Relaxed structures from a DFT study of N on S's site beside a vacancy of S across the layer in free-standing monolayer 2H-WS2

They can include metastable forms and reference structures, such as a clean host or a free molecule. Learned potentials proposed many of the starting structures, and made any amorphous part.

A slab (NS70W36, charge -1, net moment 2 μB), relaxed in r2SCAN+rVV10:
107
Lattice="19.0199 0 0 -9.5099 16.4717 0 0 0 19" pbc="T T F"
S 3.129 1.84 7.925
S 6.333 1.828 7.922
S 9.51 1.828 7.924
S 12.687 1.828 7.922
S 15.891 1.839 7.925
S -1.573 4.535 7.924
S 1.573 4.536 7.924
S 4.747 4.57 7.934
S 7.923 4.573 7.922
S 11.098 4.573 7.922
S 14.273 4.57 7.934
S -3.165 7.315 7.922
S 0 7.306 7.934
S 3.165 7.315 7.922
S 6.337 7.319 7.922
S 9.51 7.32 7.922
S 12.683 7.319 7.922
S -4.754 10.066 7.924
S -1.584 10.063 7.924
S 1.584 10.063 7.924
S 4.754 10.066 7.924
S 7.924 10.068 7.922
S 11.096 10.068 7.922
S -6.342 12.818 7.922
S -3.172 12.813 7.924
S 0 12.811 7.924
S 3.172 12.813 7.924
S 6.342 12.817 7.922
S 9.51 12.819 7.934
S -7.954 15.587 7.925
S -4.768 15.563 7.934
S -1.588 15.557 7.924
S 1.588 15.556 7.924
S 4.768 15.563 7.934
S 7.954 15.586 7.925
W 3.154 0.009 9.497
W 6.339 0.002 9.488
W 12.681 0.002 9.488
W 15.866 0.008 9.497
W 4.752 2.734 9.49
W 7.921 2.742 9.485
W 11.099 2.742 9.485
W 14.269 2.733 9.49
W 1.618 2.765 9.522
W 17.402 2.764 9.522
W -3.159 5.493 9.489
W 0 5.472 9.497
W 3.159 5.493 9.489
W 6.34 5.49 9.485
W 9.51 5.488 9.483
W 12.681 5.489 9.485
W -4.751 8.233 9.484
W -1.586 8.233 9.488
W 1.586 8.233 9.488
W 4.751 8.233 9.484
W 7.923 8.236 9.483
W 11.097 8.236 9.483
W -6.34 10.985 9.484
W -3.168 10.982 9.485
W 0 10.979 9.486
W 3.168 10.982 9.485
W 6.34 10.985 9.484
W 9.51 10.981 9.485
W -7.917 13.734 9.489
W -4.758 13.726 9.488
W -1.586 13.726 9.486
W 1.586 13.726 9.486
W 4.758 13.726 9.488
W 7.917 13.733 9.489
W 9.51 16.433 9.524
W 0 16.469 9.485
N 0.001 1.829 10.075
S 9.51 1.829 11.045
S 4.753 4.574 11.043
S 7.925 4.574 11.046
S 11.095 4.574 11.046
S 14.267 4.574 11.043
S 0 7.314 11.048
S 6.339 7.32 11.045
S 9.51 7.32 11.043
S 12.681 7.32 11.045
S -4.755 10.066 11.045
S -1.585 10.065 11.048
S 1.585 10.065 11.048
S 4.755 10.066 11.045
S 7.924 10.066 11.045
S 11.096 10.066 11.045
S -3.17 12.811 11.048
S 0 12.811 11.047
S 3.17 12.811 11.048
S 9.51 12.812 11.043
S -4.761 15.559 11.049
S -1.586 15.556 11.048
S 1.586 15.556 11.048
S 4.761 15.559 11.049
S 3.16 1.826 11.078
S 6.339 1.829 11.053
S 12.681 1.829 11.053
S 15.86 1.826 11.078
S -1.577 4.568 11.078
S 1.578 4.569 11.078
S -3.169 7.32 11.053
S 3.169 7.32 11.053
S -6.34 12.812 11.053
S 6.34 12.812 11.053
S -7.927 15.566 11.078
S 7.927 15.565 11.078

A slab (NS70W36, charge -1), relaxed in r2SCAN+rVV10:
107
Lattice="19.0199 0 0 -9.5099 16.4717 0 0 0 19" pbc="T T F"
S 6.331 1.837 7.933
S 9.504 1.826 7.916
S 12.671 1.815 7.897
S 15.852 1.776 7.866
S -1.534 4.47 7.926
S 7.928 4.577 7.92
S 11.102 4.571 7.903
S 14.289 4.563 7.901
S -3.147 7.289 7.909
S 0.014 7.279 7.938
S 3.172 7.308 7.933
S 6.343 7.322 7.92
S 9.517 7.325 7.906
S 12.693 7.318 7.899
S 1.579 10.049 7.922
S -4.753 10.067 7.907
S -1.585 10.051 7.915
S 4.749 10.062 7.916
S 7.925 10.074 7.903
S 11.1 10.078 7.899
S -6.356 12.847 7.91
S -3.183 12.818 7.915
S -0.012 12.804 7.918
S 3.155 12.801 7.914
S 6.323 12.811 7.897
S 9.512 12.838 7.901
S 1.569 15.548 7.914
S 4.731 15.542 7.909
S -4.784 15.589 7.938
S -1.602 15.559 7.922
S 7.88 15.585 7.866
S -7.991 15.654 7.926
S 3.123 1.883 7.977
S 1.608 4.507 7.977
S 4.76 4.578 7.956
W 18.904 0.054 9.44
W 17.423 2.618 9.44
W 14.264 2.722 9.447
W 7.905 13.737 9.448
W 3.157 0.048 9.516
W 6.333 0.007 9.494
W 4.774 2.749 9.521
W 7.932 2.747 9.485
W 11.101 2.74 9.467
W -3.135 5.45 9.47
W 0.035 5.454 9.515
W 3.183 5.504 9.521
W 6.358 5.501 9.493
W 9.524 5.493 9.47
W 12.694 5.484 9.458
W -4.741 8.224 9.463
W -1.58 8.216 9.479
W 1.588 8.226 9.494
W 4.76 8.24 9.485
W 7.934 8.246 9.47
W 11.106 8.242 9.46
W -6.343 10.999 9.463
W -3.173 10.979 9.471
W -0.006 10.972 9.479
W 3.163 10.976 9.479
W 6.339 10.988 9.467
W 9.511 10.997 9.458
W -4.77 13.74 9.479
W -1.596 13.725 9.479
W 1.573 13.719 9.479
W 4.742 13.718 9.472
W -7.943 13.777 9.47
W -0.008 16.468 9.479
W 3.157 16.464 9.472
W 6.317 16.458 9.468
W 1.659 2.787 9.653
N 0.05 1.86 10.168
S 9.521 1.83 11.038
S 12.686 1.826 11.029
S 15.866 1.831 11.023
S -1.551 4.489 11.044
S 7.95 4.583 11.044
S 11.113 4.575 11.026
S 14.281 4.557 11.012
S -3.162 7.286 11.029
S 6.359 7.338 11.044
S 9.526 7.33 11.026
S 12.691 7.316 11.02
S -4.761 10.062 11.023
S -1.594 10.054 11.036
S 1.579 10.063 11.046
S 4.761 10.076 11.038
S 7.934 10.082 11.026
S 11.097 10.078 11.02
S -6.366 12.835 11.029
S -3.184 12.809 11.036
S -0.012 12.804 11.04
S 3.161 12.806 11.04
S 6.339 12.818 11.029
S 9.502 12.834 11.012
S 4.738 15.546 11.039
S -7.983 15.629 11.044
S -1.59 15.552 11.046
S 1.576 15.551 11.04
S 7.934 15.57 11.023
S 3.22 1.83 11.134
S 6.366 1.832 11.066
S 1.61 4.618 11.134
S 4.788 4.594 11.071
S -0.002 7.305 11.054
S 3.185 7.341 11.065
S -4.769 15.562 11.054

A slab (NS70W36, charge -1), relaxed in HSE06:
107
Lattice="18.9535 0 0 -9.4768 16.4142 0 0 0 19" pbc="T T F"
S 6.289 1.825 7.937
S 9.476 1.824 7.936
S 12.664 1.825 7.936
S 4.723 4.55 7.933
S 7.891 4.555 7.932
S 11.062 4.555 7.932
S 14.231 4.55 7.932
S -3.145 7.269 7.936
S 0 7.261 7.945
S 3.146 7.269 7.937
S 6.311 7.292 7.933
S 9.477 7.295 7.931
S 12.642 7.292 7.932
S -4.739 10.03 7.936
S -1.579 10.021 7.94
S 1.579 10.021 7.94
S 4.739 10.03 7.937
S 7.896 10.037 7.932
S 11.057 10.038 7.932
S -6.333 12.791 7.937
S -3.167 12.772 7.94
S 0 12.766 7.94
S 3.167 12.772 7.94
S 6.333 12.79 7.937
S 9.477 12.784 7.933
S -4.768 15.519 7.945
S -1.589 15.506 7.94
S 1.588 15.506 7.94
S 4.768 15.519 7.944
S 3.066 1.828 7.953
S 15.888 1.827 7.952
S -1.536 4.476 7.952
S 1.537 4.476 7.953
S -7.948 15.58 7.953
S 7.948 15.58 7.953
W 3.121 0.021 9.509
W 6.301 0.005 9.496
W 9.477 0.001 9.493
W 12.652 0.005 9.495
W 15.832 0.021 9.509
W 0 0.163 9.515
W -1.439 2.654 9.514
W 1.438 2.654 9.515
W 4.701 2.737 9.493
W 7.885 2.732 9.49
W 11.068 2.732 9.49
W 14.252 2.737 9.491
W 0 5.428 9.509
W 3.142 5.438 9.493
W 15.812 5.438 9.492
W 6.309 5.466 9.489
W 9.477 5.468 9.487
W 12.644 5.466 9.488
W -4.73 8.198 9.49
W -1.576 8.189 9.495
W 1.576 8.189 9.496
W 4.73 8.198 9.49
W 7.895 8.208 9.487
W 11.059 8.208 9.487
W -3.16 10.941 9.493
W 0 10.938 9.495
W 3.16 10.941 9.493
W -6.321 10.954 9.49
W 6.321 10.954 9.49
W 9.477 10.952 9.488
W -4.752 13.69 9.496
W -1.584 13.68 9.495
W 1.584 13.68 9.495
W 4.752 13.69 9.495
W 7.917 13.709 9.492
W 11.036 13.709 9.492
N 0 1.824 10.648
S 6.293 1.829 11.049
S 9.477 1.827 11.045
S 12.661 1.829 11.048
S 4.726 4.552 11.047
S 7.893 4.557 11.044
S 11.061 4.557 11.044
S 14.228 4.552 11.046
S -3.152 7.27 11.048
S 3.152 7.27 11.049
S 6.314 7.292 11.045
S 9.477 7.295 11.043
S 12.64 7.292 11.044
S -4.741 10.029 11.045
S -1.581 10.022 11.049
S 1.581 10.022 11.049
S 4.741 10.029 11.045
S 7.898 10.035 11.044
S 11.056 10.035 11.044
S -6.336 12.784 11.049
S -3.167 12.769 11.049
S 0 12.766 11.05
S 3.167 12.769 11.049
S 6.335 12.785 11.049
S 9.477 12.78 11.046
S -1.586 15.507 11.049
S 1.586 15.507 11.049
S 3.084 1.842 11.069
S 15.869 1.841 11.068
S -1.558 4.485 11.068
S 1.558 4.485 11.069
S 0 7.273 11.054
S -4.757 15.513 11.054
S 4.757 15.513 11.053
S -7.951 15.557 11.069
S 7.95 15.557 11.068

A slab (NS70W36, charge -1, net moment 2 μB), relaxed in HSE06:
107
Lattice="18.9535 0 0 -9.4768 16.4142 0 0 0 19" pbc="T T F"
S 3.12 1.835 7.931
S 6.311 1.822 7.925
S 9.477 1.822 7.927
S 12.643 1.822 7.926
S 15.833 1.835 7.931
S -1.57 4.521 7.931
S 1.57 4.521 7.931
S 4.731 4.555 7.938
S 7.895 4.558 7.925
S 11.059 4.557 7.925
S 14.222 4.555 7.938
S -3.154 7.29 7.925
S 0 7.281 7.937
S 3.155 7.29 7.925
S 6.315 7.294 7.925
S 9.477 7.295 7.925
S 12.638 7.294 7.925
S -4.737 10.031 7.927
S -1.579 10.028 7.926
S 1.579 10.028 7.926
S 4.737 10.032 7.927
S 7.897 10.033 7.925
S 11.057 10.033 7.925
S -6.32 12.773 7.925
S -3.161 12.769 7.926
S 0 12.767 7.926
S 3.161 12.769 7.926
S 6.32 12.773 7.926
S 9.477 12.774 7.938
S -7.927 15.529 7.931
S -4.751 15.509 7.937
S -1.583 15.503 7.926
S 1.583 15.503 7.926
S 4.751 15.509 7.938
S 7.926 15.529 7.932
W 3.144 0.008 9.497
W 6.317 0.002 9.486
W 12.637 0.002 9.487
W 15.81 0.008 9.497
W 4.737 2.725 9.489
W 7.894 2.733 9.483
W 11.059 2.733 9.483
W 14.217 2.725 9.49
W 1.611 2.755 9.527
W 17.342 2.754 9.528
W -3.15 5.475 9.49
W 0 5.454 9.496
W 3.15 5.475 9.489
W 6.318 5.471 9.484
W 9.477 5.469 9.481
W 12.635 5.471 9.484
W -4.735 8.205 9.483
W -1.581 8.205 9.486
W 1.581 8.205 9.486
W 4.735 8.205 9.483
W 7.896 8.208 9.481
W 11.058 8.208 9.481
W -6.317 10.946 9.483
W -3.157 10.944 9.483
W 0 10.942 9.483
W 3.157 10.944 9.483
W 6.318 10.946 9.483
W 9.477 10.942 9.484
W -7.889 13.684 9.489
W -4.741 13.678 9.486
W -1.58 13.679 9.483
W 1.58 13.679 9.483
W 4.741 13.678 9.487
W 7.889 13.684 9.49
W 0 16.412 9.483
W 9.477 16.377 9.529
N 0 1.823 10.09
S 6.318 1.823 11.047
S 9.477 1.823 11.039
S 12.635 1.822 11.047
S 4.738 4.559 11.038
S 7.898 4.558 11.039
S 11.056 4.558 11.04
S 14.215 4.559 11.039
S -3.158 7.296 11.047
S 0 7.29 11.042
S 3.158 7.296 11.047
S 6.317 7.296 11.039
S 9.477 7.295 11.037
S 12.636 7.296 11.04
S -4.738 10.031 11.039
S -1.579 10.031 11.041
S 1.579 10.031 11.041
S 4.738 10.031 11.039
S 7.896 10.031 11.04
S 11.057 10.031 11.04
S -6.316 12.766 11.047
S -3.159 12.767 11.041
S 0 12.766 11.039
S 3.159 12.767 11.041
S 6.317 12.766 11.047
S 9.477 12.766 11.038
S -4.743 15.505 11.042
S -1.58 15.502 11.041
S 1.579 15.502 11.042
S 4.743 15.504 11.043
S 3.155 1.819 11.074
S 15.799 1.819 11.075
S -1.574 4.558 11.075
S 1.574 4.559 11.074
S -7.895 15.507 11.075
S 7.896 15.507 11.075

A slab (NS70W36, charge -1), relaxed in HSE06:
107
Lattice="18.9535 0 0 -9.4768 16.4142 0 0 0 19" pbc="T T F"
S 3.129 1.84 7.928
S 6.318 1.822 7.915
S 9.476 1.822 7.917
S 12.635 1.822 7.914
S 15.822 1.837 7.924
S -1.565 4.498 7.947
S 1.568 4.498 7.949
S 4.733 4.56 7.935
S 7.896 4.562 7.919
S 11.058 4.562 7.919
S 14.222 4.56 7.935
S -3.151 7.28 7.932
S 0 7.263 7.948
S 3.151 7.281 7.932
S 6.315 7.298 7.923
S 9.477 7.301 7.922
S 12.639 7.298 7.924
S -4.736 10.029 7.928
S -1.578 10.018 7.93
S 1.577 10.018 7.93
S 4.736 10.029 7.927
S 7.897 10.039 7.923
S 11.057 10.039 7.924
S -6.32 12.776 7.923
S -3.16 12.764 7.924
S -0.001 12.758 7.924
S 3.159 12.763 7.922
S 6.319 12.775 7.921
S 9.477 12.782 7.931
S -7.914 15.535 7.913
S -4.746 15.51 7.928
S -1.581 15.498 7.919
S 1.579 15.498 7.918
S 4.744 15.509 7.926
S 7.912 15.533 7.91
W 3.152 0.021 9.485
W 6.321 0.002 9.478
W 12.632 0.001 9.476
W 15.801 0.018 9.482
W 1.612 2.728 9.549
W 4.749 2.728 9.482
W 7.897 2.735 9.475
W 11.056 2.735 9.474
W 14.205 2.727 9.48
W 17.341 2.725 9.541
W 0.002 5.441 9.515
W -3.149 5.463 9.496
W 3.151 5.465 9.497
W 6.321 5.475 9.48
W 9.477 5.473 9.476
W 12.633 5.474 9.48
W -4.734 8.203 9.484
W -1.579 8.196 9.494
W 1.58 8.196 9.493
W 4.735 8.204 9.484
W 7.896 8.213 9.479
W 11.058 8.213 9.479
W -3.157 10.941 9.483
W 0 10.936 9.484
W 3.156 10.941 9.482
W 6.317 10.95 9.481
W -6.317 10.95 9.482
W 9.477 10.951 9.481
W -7.891 13.697 9.482
W -4.739 13.68 9.481
W -1.58 13.676 9.479
W 1.579 13.676 9.478
W 4.739 13.679 9.48
W 7.89 13.695 9.48
W 0 16.411 9.475
W 9.474 16.392 9.474
N 0.001 1.842 10.137
S 6.327 1.822 11.04
S 9.477 1.823 11.03
S 12.627 1.821 11.039
S 4.748 4.558 11.037
S 7.901 4.559 11.034
S 11.054 4.559 11.033
S 14.207 4.556 11.036
S 6.32 7.298 11.038
S 9.477 7.298 11.034
S 12.634 7.297 11.038
S -4.739 10.032 11.039
S -1.58 10.027 11.044
S 1.58 10.027 11.043
S 4.739 10.032 11.038
S 7.898 10.038 11.037
S 11.056 10.038 11.037
S -6.318 12.776 11.041
S -3.159 12.768 11.038
S 0 12.765 11.037
S 3.158 12.767 11.037
S 6.317 12.775 11.04
S 9.476 12.781 11.032
S -4.74 15.509 11.034
S -1.578 15.501 11.034
S 1.578 15.501 11.034
S 4.74 15.508 11.032
S 3.175 1.828 11.069
S 15.78 1.826 11.065
S -1.576 4.543 11.088
S 1.58 4.546 11.09
S -3.161 7.288 11.05
S 0 7.283 11.054
S 3.162 7.29 11.05
S -7.9 15.533 11.057
S 7.899 15.531 11.055

A slab (NS70W36, charge -2, net moment 1 μB), relaxed in r2SCAN+rVV10:
107
Lattice="19.0199 0 0 -9.5099 16.4717 0 0 0 19" pbc="T T F"
S 3.101 1.835 7.944
S 6.318 1.831 7.934
S 9.51 1.83 7.932
S 12.701 1.83 7.932
S 15.918 1.829 7.939
S 4.74 4.564 7.938
S 7.919 4.57 7.929
S 11.1 4.57 7.928
S 14.281 4.563 7.935
S -3.155 7.285 7.926
S 0.001 7.268 7.935
S 3.156 7.285 7.928
S 6.333 7.315 7.922
S 9.51 7.321 7.919
S 12.687 7.315 7.921
S -1.583 10.05 7.92
S 1.583 10.05 7.921
S -4.753 10.064 7.917
S 4.753 10.064 7.919
S 7.923 10.077 7.911
S 11.097 10.077 7.911
S -6.351 12.843 7.913
S -3.174 12.815 7.921
S 0 12.809 7.923
S 3.173 12.815 7.922
S 6.35 12.842 7.914
S 9.51 12.844 7.907
S -4.775 15.576 7.933
S -1.591 15.561 7.93
S 1.59 15.56 7.93
S 4.772 15.574 7.932
S -7.968 15.658 7.928
S 7.962 15.656 7.925
S -1.555 4.458 7.962
S 1.558 4.46 7.964
W 3.149 0.028 9.504
W 6.33 0.002 9.494
W 12.689 0.001 9.493
W 15.867 0.024 9.503
W -0.006 0.211 9.468
W -1.497 2.63 9.538
W 1.5 2.639 9.547
W 4.733 2.742 9.502
W 7.917 2.741 9.492
W 11.103 2.741 9.491
W 14.287 2.741 9.498
W 0.001 5.43 9.507
W 3.154 5.456 9.502
W 6.334 5.487 9.49
W 9.51 5.49 9.485
W 12.687 5.486 9.487
W 15.867 5.455 9.499
W -4.745 8.227 9.479
W -1.58 8.215 9.484
W 1.58 8.215 9.485
W 4.745 8.228 9.481
W 7.923 8.243 9.476
W 11.098 8.243 9.475
W -6.342 10.999 9.471
W -3.169 10.978 9.477
W 0 10.972 9.48
W 3.169 10.978 9.479
W 6.342 10.999 9.472
W 9.51 11.002 9.467
W -4.763 13.738 9.481
W -1.587 13.725 9.485
W 1.586 13.725 9.485
W 4.762 13.737 9.482
W -7.942 13.77 9.471
W 7.941 13.769 9.47
W 0 16.47 9.491
N 0 1.84 10.64
S 7.924 4.577 11.049
S 11.098 4.577 11.048
S -3.162 7.301 11.047
S -0.001 7.29 11.046
S 3.162 7.303 11.05
S 6.338 7.326 11.042
S 9.511 7.33 11.037
S 12.683 7.326 11.04
S -4.759 10.069 11.033
S -1.586 10.055 11.04
S 1.585 10.055 11.041
S 4.759 10.069 11.035
S 7.928 10.083 11.03
S 11.093 10.082 11.029
S -6.36 12.836 11.034
S -3.177 12.809 11.041
S -0.001 12.804 11.043
S 3.176 12.809 11.042
S 6.36 12.836 11.035
S 9.51 12.84 11.025
S -7.978 15.62 11.049
S 7.977 15.619 11.048
S 3.133 1.834 11.093
S 6.328 1.829 11.059
S 9.51 1.829 11.051
S 12.693 1.83 11.057
S 15.889 1.836 11.089
S -1.561 4.52 11.086
S 1.562 4.525 11.09
S 4.748 4.572 11.057
S 14.273 4.57 11.053
S -4.769 15.559 11.053
S -1.589 15.553 11.05
S 1.588 15.553 11.05
S 4.766 15.559 11.055

A slab (NS70W36, charge +1), relaxed in rev-vdW-DF2:
107
Lattice="19.0394 0 0 -9.5197 16.4886 0 0 0 19" pbc="T T F"
S 3.141 1.839 7.919
S 6.345 1.831 7.917
S 9.52 1.831 7.923
S 12.695 1.831 7.917
S 15.899 1.839 7.918
S -1.577 4.548 7.918
S 1.577 4.549 7.919
S 4.763 4.582 7.918
S 7.934 4.579 7.916
S 11.105 4.579 7.916
S 14.276 4.582 7.918
S -3.171 7.327 7.917
S 0 7.307 7.932
S 3.171 7.327 7.917
S 6.346 7.33 7.916
S 9.52 7.328 7.917
S 12.693 7.33 7.916
S -4.759 10.077 7.923
S -1.586 10.072 7.928
S 1.585 10.072 7.928
S 4.759 10.077 7.923
S 7.932 10.076 7.916
S 11.108 10.076 7.916
S -6.346 12.827 7.918
S -3.177 12.828 7.928
S 0 12.825 7.931
S 3.176 12.828 7.928
S 6.346 12.826 7.917
S 9.52 12.821 7.919
S -7.955 15.597 7.92
S -4.778 15.583 7.933
S -1.591 15.574 7.928
S 1.591 15.574 7.928
S 4.778 15.583 7.933
S 7.956 15.597 7.919
W 3.143 0.018 9.506
W 6.34 0.007 9.501
W 9.52 0.001 9.501
W 12.7 0.007 9.501
W 15.897 0.018 9.505
W 4.757 2.745 9.489
W 7.93 2.75 9.495
W 11.11 2.75 9.495
W 14.283 2.745 9.488
W 1.595 2.754 9.502
W 17.445 2.753 9.501
W -3.169 5.495 9.488
W 0 5.461 9.505
W 3.169 5.496 9.488
W 6.35 5.498 9.491
W 9.52 5.496 9.492
W 12.689 5.498 9.491
W -4.759 8.24 9.495
W -1.589 8.235 9.501
W 1.589 8.235 9.501
W 4.759 8.241 9.495
W 7.932 8.245 9.492
W 11.107 8.245 9.492
W -6.349 10.995 9.496
W -3.174 10.992 9.501
W 0 10.988 9.504
W 3.174 10.992 9.501
W 6.349 10.995 9.495
W 9.52 10.988 9.492
W -7.931 13.745 9.489
W -4.77 13.743 9.501
W -1.59 13.743 9.504
W 1.59 13.743 9.504
W 4.77 13.743 9.501
W 7.931 13.745 9.489
W 9.52 16.478 9.503
N 0.001 1.832 10.132
S 6.341 1.839 11.075
S 9.52 1.837 11.072
S 12.699 1.839 11.075
S 3.143 1.857 11.084
S 15.897 1.857 11.083
S -1.593 4.541 11.083
S 1.593 4.541 11.083
S 4.761 4.582 11.06
S 7.934 4.582 11.07
S 11.106 4.582 11.07
S 14.278 4.581 11.06
S -3.176 7.319 11.075
S 0 7.31 11.072
S 3.176 7.32 11.074
S 6.348 7.328 11.07
S 9.52 7.328 11.068
S 12.691 7.328 11.07
S -4.764 10.074 11.072
S -1.588 10.07 11.077
S 1.588 10.07 11.077
S 4.764 10.074 11.072
S 7.934 10.075 11.07
S 11.105 10.075 11.07
S -6.355 12.826 11.075
S -3.18 12.826 11.077
S 0 12.824 11.078
S 3.18 12.826 11.077
S 6.355 12.826 11.075
S 9.52 12.822 11.061
S -7.969 15.586 11.084
S -4.775 15.582 11.073
S -1.591 15.577 11.077
S 1.592 15.577 11.077
S 4.776 15.582 11.072
S 7.97 15.586 11.084

A slab (NS70W36, net moment 1 μB), relaxed in rev-vdW-DF2:
107
Lattice="19.0394 0 0 -9.5197 16.4886 0 0 0 19" pbc="T T F"
S 6.342 1.835 7.916
S 9.517 1.83 7.912
S 12.689 1.825 7.899
S 15.883 1.812 7.887
S 3.14 1.861 7.933
S -1.561 4.518 7.909
S 1.594 4.539 7.931
S 4.761 4.581 7.931
S 7.933 4.58 7.911
S 11.107 4.577 7.901
S 14.286 4.575 7.901
S -3.164 7.315 7.901
S 0.006 7.303 7.922
S 3.174 7.324 7.915
S 6.346 7.329 7.911
S 9.521 7.329 7.903
S 12.697 7.328 7.898
S -4.76 10.077 7.904
S -1.586 10.069 7.91
S 1.584 10.069 7.914
S 4.756 10.076 7.911
S 7.931 10.079 7.901
S 11.107 10.081 7.898
S -6.354 12.84 7.902
S -3.18 12.83 7.91
S -0.005 12.823 7.914
S 3.169 12.823 7.913
S 6.338 12.826 7.899
S 9.518 12.833 7.902
S -7.977 15.627 7.912
S -4.781 15.591 7.924
S -1.596 15.575 7.915
S 1.582 15.57 7.913
S 4.76 15.573 7.914
S 7.925 15.597 7.888
W 3.15 0.026 9.503
W 6.341 0.007 9.494
W 9.517 -0.001 9.488
W 12.691 0.001 9.485
W 15.874 0.004 9.487
W 18.988 0.013 9.476
W 4.769 2.745 9.504
W 7.934 2.749 9.489
W 11.111 2.747 9.48
W 14.28 2.735 9.466
W 17.439 2.699 9.472
W -3.157 5.48 9.473
W 0.012 5.465 9.501
W 3.175 5.507 9.503
W 6.355 5.502 9.491
W 9.525 5.497 9.48
W 12.696 5.494 9.472
W -4.754 8.237 9.475
W -1.587 8.233 9.484
W 1.59 8.238 9.493
W 4.761 8.246 9.488
W 7.936 8.249 9.48
W 11.111 8.247 9.474
W -6.35 11.001 9.475
W -3.176 10.992 9.481
W -0.003 10.987 9.487
W 3.17 10.991 9.488
W 6.347 10.998 9.48
W 9.519 10.996 9.473
W -4.771 13.747 9.485
W -1.593 13.741 9.488
W 1.584 13.739 9.489
W 4.759 13.739 9.485
W 7.921 13.747 9.467
W -7.94 13.763 9.475
W 1.646 2.784 9.569
N 0.03 1.85 10.125
S 14.286 4.574 11.039
S 12.697 7.326 11.048
S -4.765 10.074 11.049
S 11.106 10.081 11.048
S 9.516 12.832 11.04
S 3.187 1.835 11.113
S 6.357 1.834 11.075
S 9.526 1.834 11.06
S 12.699 1.834 11.057
S 15.89 1.848 11.061
S -1.575 4.524 11.062
S 1.596 4.593 11.112
S 4.774 4.589 11.07
S 7.944 4.584 11.062
S 11.114 4.581 11.052
S -3.172 7.309 11.053
S -0.003 7.314 11.061
S 3.18 7.338 11.074
S 6.355 7.336 11.062
S 9.527 7.333 11.051
S -1.593 10.069 11.057
S 1.584 10.074 11.064
S 4.764 10.081 11.059
S 7.937 10.083 11.053
S -6.363 12.835 11.055
S -3.183 12.824 11.058
S -0.006 12.822 11.061
S 3.172 12.824 11.063
S 6.35 12.828 11.058
S -7.976 15.61 11.065
S -4.775 15.577 11.063
S -1.591 15.572 11.065
S 1.585 15.573 11.063
S 4.761 15.573 11.06
S 7.957 15.583 11.063

A slab (NS70W36, charge -1), relaxed in rev-vdW-DF2:
107
Lattice="19.0394 0 0 -9.5197 16.4886 0 0 0 19" pbc="T T F"
S 3.08 1.837 7.934
S 6.319 1.832 7.917
S 9.52 1.832 7.919
S 12.721 1.832 7.92
S 15.958 1.836 7.936
S -1.545 4.498 7.935
S 1.545 4.497 7.935
S 4.744 4.571 7.915
S 7.928 4.576 7.914
S 11.113 4.575 7.916
S 14.296 4.57 7.917
S -3.16 7.303 7.918
S 0 7.295 7.926
S 3.16 7.304 7.917
S 6.34 7.325 7.914
S 9.52 7.328 7.914
S 12.7 7.325 7.915
S -4.76 10.076 7.918
S -1.586 10.067 7.921
S 1.586 10.067 7.921
S 4.76 10.076 7.918
S 7.932 10.084 7.915
S 11.107 10.083 7.915
S -6.361 12.848 7.918
S -3.181 12.83 7.921
S 0 12.824 7.921
S 3.181 12.83 7.922
S 6.361 12.848 7.919
S 9.52 12.843 7.916
S -7.985 15.65 7.935
S -4.789 15.589 7.925
S -1.595 15.576 7.921
S 1.595 15.576 7.922
S 4.789 15.589 7.927
S 7.984 15.65 7.936
W 3.136 0.021 9.506
W 6.33 0.005 9.493
W 9.52 0.001 9.492
W 12.709 0.005 9.495
W 15.903 0.021 9.509
W 0 0.162 9.513
W -1.447 2.667 9.513
W 1.447 2.667 9.512
W 4.724 2.747 9.49
W 7.921 2.744 9.489
W 11.118 2.744 9.49
W 14.316 2.747 9.493
W -3.154 5.465 9.492
W 0 5.454 9.507
W 3.154 5.465 9.49
W 6.337 5.491 9.487
W 9.52 5.493 9.487
W 12.702 5.49 9.489
W -4.751 8.235 9.49
W -1.583 8.228 9.494
W 1.583 8.228 9.493
W 4.751 8.235 9.489
W 7.93 8.245 9.487
W 11.109 8.245 9.487
W -6.349 11.005 9.489
W -3.174 10.992 9.492
W 0 10.988 9.494
W 3.174 10.992 9.492
W 6.349 11.005 9.49
W 9.52 11.003 9.488
W -1.591 13.742 9.494
W 1.59 13.742 9.494
W -7.951 13.772 9.491
W -4.772 13.752 9.493
W 4.772 13.752 9.495
W 7.951 13.772 9.492
N 0 1.833 10.657
S 3.101 1.849 11.084
S 6.322 1.837 11.065
S 9.519 1.835 11.062
S 12.717 1.837 11.067
S 15.939 1.849 11.086
S -1.564 4.509 11.085
S 1.565 4.509 11.084
S 4.746 4.572 11.061
S 7.928 4.577 11.06
S 11.111 4.578 11.062
S 14.294 4.572 11.063
S -3.166 7.305 11.066
S 0 7.307 11.069
S 3.166 7.305 11.065
S 6.342 7.325 11.06
S 9.52 7.328 11.059
S 12.697 7.325 11.062
S -4.762 10.075 11.062
S -1.588 10.068 11.065
S 1.588 10.068 11.065
S 4.762 10.074 11.061
S 7.933 10.081 11.061
S 11.106 10.081 11.061
S -6.363 12.843 11.065
S -3.181 12.827 11.065
S 0 12.824 11.066
S 3.181 12.827 11.066
S 6.363 12.842 11.066
S 9.52 12.839 11.063
S -7.984 15.627 11.084
S -4.779 15.583 11.069
S -1.594 15.577 11.065
S 1.593 15.577 11.066
S 4.779 15.583 11.071
S 7.985 15.627 11.085
